Relaxed structures: P212121 KAs(001) on I-42d CuGaS2(110)

3 cells of KAs(001) on 3 of CuGaS2(110), with [010] along [1-11]; the film is strained by −2.8% and −5.0% in the plane and +3.2% along its normal. The learned potential PET-MAD placed the film on the substrate, for up to three pairs of terminations. DFT then relaxed up to 6 Å on each side of the interface, with the rest of the substrate held and the rest of the film rigid, and the same atoms of each slab alone.

The interface (48 As, 36 Cu, 36 Ga, 48 K and 72 S atoms), relaxed in r2SCAN+rVV10:
240
Lattice="6.4373 0 0 0.2435 18.2918 0 0 0 60.48" pbc="T T F"
S 3.248 2.337 7.185
S 1.183 8.434 7.185
S 5.556 14.531 7.185
S 5.389 5.406 7.51
S 3.324 11.504 7.51
S 1.26 17.601 7.51
Ga 2.929 0.373 8.03
Cu 5.068 3.237 8.039
Ga 0.864 6.47 8.03
Cu 3.003 9.334 8.039
Ga 5.237 12.568 8.03
Cu 0.939 15.431 8.039
Cu 2.353 2.87 9.207
Cu 0.289 8.968 9.207
Cu 4.661 15.065 9.207
S 0.088 2.283 9.418
S 2.195 5.25 9.385
Ga 4.312 6.092 9.382
S 4.461 8.38 9.418
S 6.568 11.347 9.385
Ga 2.247 12.189 9.382
S 2.397 14.477 9.418
S 4.503 17.445 9.385
Ga 6.62 18.287 9.382
Cu 1.143 6.093 11.247
Cu 5.516 12.19 11.247
Cu 3.451 18.287 11.247
S 3.263 2.287 11.251
Ga 5.424 3.061 11.261
S 5.42 5.346 11.269
S 1.199 8.384 11.251
Ga 3.359 9.158 11.261
S 3.355 11.443 11.269
S 5.572 14.482 11.251
Ga 1.295 15.255 11.261
S 1.29 17.541 11.269
Cu 0 0 13.137
S 6.467 2.285 13.139
Ga 2.186 3.049 13.137
S 2.218 5.337 13.136
Cu 4.373 6.097 13.137
S 4.402 8.382 13.139
Ga 0.122 9.146 13.137
S 0.153 11.434 13.136
Cu 2.308 12.194 13.137
S 2.337 14.48 13.139
Ga 4.495 15.243 13.137
S 4.526 17.531 13.136
Ga 3.219 0 15.013
S 3.25 2.288 15.015
Cu 5.405 3.049 15.013
S 5.434 5.334 15.011
Ga 1.154 6.097 15.013
S 1.185 8.385 15.015
Cu 3.34 9.146 15.013
S 3.37 11.431 15.011
Ga 5.527 12.194 15.013
S 5.558 14.482 15.015
Cu 1.276 15.243 15.013
S 1.305 17.528 15.011
Ga 0 0 16.889
S 0.031 2.288 16.887
Cu 2.186 3.049 16.889
S 2.216 5.334 16.891
Ga 4.373 6.097 16.889
S 4.404 8.385 16.887
Cu 0.122 9.146 16.889
S 6.588 11.431 16.891
Ga 2.308 12.194 16.889
S 2.34 14.482 16.887
Cu 4.495 15.243 16.889
S 4.524 17.528 16.891
Cu 3.219 0 18.765
S 3.248 2.285 18.763
Ga 5.405 3.049 18.765
S 5.436 5.337 18.767
Cu 1.154 6.097 18.765
S 1.183 8.382 18.763
Ga 3.34 9.146 18.765
S 3.372 11.434 18.767
Cu 5.527 12.194 18.765
S 5.556 14.48 18.763
Ga 1.276 15.243 18.765
S 1.307 17.531 18.767
Cu 0 0 20.641
S 6.467 2.285 20.642
Ga 2.186 3.049 20.641
S 2.218 5.337 20.639
Cu 4.373 6.097 20.641
S 4.402 8.382 20.642
Ga 0.122 9.146 20.641
S 0.153 11.434 20.639
Cu 2.308 12.194 20.641
S 2.337 14.48 20.642
Ga 4.495 15.243 20.641
S 4.526 17.531 20.639
Ga 3.219 0 22.516
S 3.25 2.288 22.518
Cu 5.405 3.049 22.516
S 5.434 5.334 22.515
Ga 1.154 6.097 22.516
S 1.185 8.385 22.518
Cu 3.34 9.146 22.516
S 3.37 11.431 22.515
Ga 5.527 12.194 22.516
S 5.558 14.482 22.518
Cu 1.276 15.243 22.516
S 1.305 17.528 22.515
Ga 0.023 0.027 24.385
S 0.031 2.308 24.378
Cu 2.196 3.033 24.45
S 2.241 5.328 24.398
Ga 4.388 6.125 24.378
S 4.367 8.401 24.399
S 0.163 11.413 24.38
Ga 2.306 12.217 24.371
S 2.335 14.496 24.37
Cu 4.493 15.236 24.433
S 4.553 17.53 24.402
Cu 6.543 9.107 24.457
S 5.472 5.33 26.242
S 5.562 14.328 26.249
S 3.286 2.102 26.25
Ga 5.359 3.03 26.266
S 1.139 8.232 26.318
Ga 3.228 9.091 26.294
S 3.326 11.411 26.257
Ga 1.222 15.205 26.257
S 1.342 17.515 26.254
Cu 5.614 11.96 26.385
Cu 1.311 5.862 26.458
Cu 3.65 18.029 26.499
Ga 6.064 9.658 27.32
Ga 1.889 3.457 27.388
Ga 4.132 15.687 27.377
Cu 4.076 6.343 27.647
Cu 1.889 12.409 27.632
Cu 6.102 0.195 27.66
S 6.463 2.362 28.137
S 2.308 14.544 28.145
S 4.297 8.486 28.223
S 2.304 5.346 28.459
S 6.491 11.551 28.472
S 4.598 17.521 28.566
K 2.102 10.287 30.309
K 1.421 16.592 30.372
K 0.604 4.223 30.719
K 5.031 12.441 31.278
K 4.161 5.981 31.692
As 1.861 13.475 31.715
As 1.381 1.313 31.751
As 1.357 7.488 31.82
K 4.598 18.255 31.772
As 3.084 2.918 32.517
As 3.525 15.091 32.519
As 3.211 8.804 32.78
As 0.977 11.984 33.441
As 0.584 5.917 33.502
As 0.987 18.03 33.481
K 6.055 9.065 34.011
K 6.393 15.021 34.01
K 5.956 2.788 34.079
As 2.392 4.434 34.334
As 2.847 16.633 34.324
As 2.609 10.47 34.464
K 3.05 13.54 35.429
K 2.656 1.393 35.53
K 2.599 7.399 35.647
K 5.877 5.36 36.408
K 5.958 11.457 36.408
K 6.039 17.554 36.408
As 5.684 2.305 37.623
As 5.765 8.402 37.623
As 5.846 14.499 37.623
K 2.862 3.943 37.958
K 2.943 10.04 37.958
K 3.024 16.138 37.958
As 3.932 0.874 38.575
As 4.013 6.971 38.575
As 4.094 13.068 38.575
As 6.414 3.911 39.37
As 6.495 10.008 39.37
As 6.577 16.106 39.37
K 1.051 0.866 39.99
K 1.132 6.963 39.99
K 1.213 13.06 39.99
As 4.694 5.348 40.327
As 4.776 11.446 40.327
As 4.857 17.543 40.327
K 4.503 2.319 41.544
K 4.584 8.416 41.544
K 4.665 14.513 41.544
K 1.285 4.392 42.369
K 1.367 10.489 42.369
K 1.448 16.586 42.369
As 1.402 1.346 43.586
As 1.483 7.444 43.586
As 1.564 13.541 43.586
K 4.31 5.803 43.921
K 4.392 11.901 43.921
K 4.473 17.998 43.921
As 3.151 2.779 44.538
As 3.233 8.876 44.538
As 3.314 14.974 44.538
As 0.746 5.842 45.341
As 0.827 11.939 45.341
As 0.908 18.036 45.341
K 6.039 2.783 45.956
K 6.12 8.88 45.956
K 6.202 14.977 45.956
As 2.466 4.398 46.29
As 2.547 10.496 46.29
As 2.628 16.593 46.29
K 2.601 1.339 47.506
K 2.682 7.436 47.506
K 2.764 13.533 47.506
K 5.965 5.332 48.387
K 6.046 11.43 48.387
K 6.127 17.527 48.387
As 5.737 2.291 49.587
As 5.818 8.388 49.587
As 5.9 14.485 49.587
K 2.866 3.902 49.876
K 2.947 9.999 49.876
K 3.028 16.096 49.876
As 3.934 0.835 50.42
As 4.015 6.932 50.42
As 4.096 13.03 50.42
As 6.423 3.811 51.407
As 6.504 9.908 51.407
As 6.585 16.005 51.407
K 1.066 0.656 51.949
K 1.147 6.754 51.949
K 1.229 12.851 51.949
As 4.674 5.401 52.205
As 4.755 11.498 52.205
As 4.836 17.596 52.205
K 4.243 2.413 53.313
K 4.325 8.511 53.313
K 4.406 14.608 53.313

The strained slab of P212121 KAs(001) alone (48 As and 48 K atoms), relaxed in r2SCAN+rVV10:
96
Lattice="6.4373 0 0 0.2435 18.2918 0 0 0 35.84" pbc="T T F"
K 1.009 4.314 6.576
K 1.09 10.411 6.576
K 1.171 16.509 6.576
As 1.334 1.328 7.666
As 1.415 7.426 7.666
As 1.496 13.523 7.666
K 4.279 5.981 7.981
K 4.36 12.079 7.981
K 4.441 18.176 7.981
As 3.134 2.846 8.475
As 3.215 8.943 8.475
As 3.296 15.041 8.475
As 0.719 5.888 9.447
As 0.8 11.985 9.447
As 0.881 18.082 9.447
K 5.99 2.833 10.024
K 6.071 8.931 10.024
K 6.152 15.028 10.024
As 2.488 4.397 10.294
As 2.569 10.494 10.294
As 2.65 16.591 10.294
K 2.619 1.362 11.519
K 2.7 7.459 11.519
K 2.781 13.556 11.519
K 5.851 5.363 12.377
K 5.932 11.46 12.377
K 6.013 17.557 12.377
As 5.658 2.307 13.592
As 5.74 8.405 13.592
As 5.821 14.502 13.592
K 2.836 3.946 13.927
K 2.917 10.043 13.927
K 2.999 16.14 13.927
As 3.906 0.877 14.544
As 3.987 6.974 14.544
As 4.068 13.071 14.544
As 6.388 3.914 15.338
As 6.47 10.011 15.338
As 6.551 16.108 15.338
K 1.025 0.869 15.958
K 1.106 6.966 15.958
K 1.188 13.063 15.958
As 4.669 5.351 16.296
As 4.75 11.448 16.296
As 4.831 17.546 16.296
K 4.477 2.322 17.513
K 4.558 8.419 17.513
K 4.639 14.516 17.513
K 1.26 4.395 18.337
K 1.341 10.492 18.337
K 1.422 16.589 18.337
As 1.376 1.349 19.554
As 1.457 7.447 19.554
As 1.539 13.544 19.554
K 4.285 5.806 19.89
K 4.366 11.903 19.89
K 4.447 18.001 19.89
As 3.126 2.782 20.506
As 3.207 8.879 20.506
As 3.288 14.976 20.506
As 0.721 5.845 21.31
As 0.802 11.942 21.31
As 0.883 18.039 21.31
K 6.014 2.785 21.925
K 6.095 8.883 21.925
K 6.176 14.98 21.925
As 2.44 4.401 22.259
As 2.521 10.498 22.259
As 2.603 16.596 22.259
K 2.575 1.342 23.475
K 2.657 7.439 23.475
K 2.738 13.536 23.475
K 5.939 5.335 24.355
K 6.02 11.432 24.355
K 6.102 17.53 24.355
As 5.712 2.293 25.555
As 5.793 8.391 25.555
As 5.874 14.488 25.555
K 2.84 3.904 25.845
K 2.921 10.002 25.845
K 3.003 16.099 25.845
As 3.908 0.838 26.389
As 3.989 6.935 26.389
As 4.07 13.032 26.389
As 6.397 3.814 27.375
As 6.478 9.911 27.375
As 6.559 16.008 27.375
K 1.041 0.659 27.918
K 1.122 6.756 27.918
K 1.203 12.854 27.918
As 4.648 5.404 28.174
As 4.729 11.501 28.174
As 4.81 17.598 28.174
K 4.218 2.416 29.282
K 4.299 8.513 29.282
K 4.38 14.61 29.282
